Relaxed crystal structures

Ba2BiScO6 (Fm-3m), relaxed in HSE06:
{"group": "Fm-3m", "cell": {"a": 8.354}, "sites": [["Ba", "8c", 0.25, 0.25, 0.25], ["Bi", "4a", 0, 0, 0], ["Sc", "4b", 0.5, 0.5, 0.5], ["O", "24e", 0.249, 0, 0]]}

Ba2BiAlO6 (Fm-3m), relaxed in HSE06:
{"group": "Fm-3m", "cell": {"a": 8.095}, "sites": [["Ba", "8c", 0.25, 0.25, 0.25], ["Bi", "4a", 0, 0, 0], ["Al", "4b", 0.5, 0.5, 0.5], ["O", "24e", 0.2584, 0, 0]]}

Ba2LuBiO6 (Fm-3m), relaxed in HSE06:
{"group": "Fm-3m", "cell": {"a": 8.519}, "sites": [["Ba", "8c", 0.25, 0.25, 0.25], ["Bi", "4a", 0, 0, 0], ["Lu", "4b", 0.5, 0.5, 0.5], ["O", "24e", 0.2438, 0, 0]]}

Ra2LuBiO6 (Fm-3m), relaxed in HSE06:
{"group": "Fm-3m", "cell": {"a": 8.598}, "sites": [["Ra", "8c", 0.25, 0.25, 0.25], ["Bi", "4a", 0, 0, 0], ["Lu", "4b", 0.5, 0.5, 0.5], ["O", "24e", 0.2435, 0, 0]]}

Ca2BiAlO6 (R-3), relaxed in HSE06:
{"group": "R-3", "cell": {"a": 5.528, "c": 13.29}, "sites": [["Ca", "6c", 0, 0, 0.258], ["Bi", "3a", 0, 0, 0], ["Al", "3b", 0, 0, 0.5], ["O", "18f", 0.0171, 0.4263, 0.2486]]}

Ra2BiSbO6 (Fm-3m), relaxed in HSE06:
{"group": "Fm-3m", "cell": {"a": 8.635}, "sites": [["Ra", "8c", 0.25, 0.25, 0.25], ["Bi", "4a", 0, 0, 0], ["Sb", "4b", 0.5, 0.5, 0.5], ["O", "24e", 0.2685, 0, 0]]}
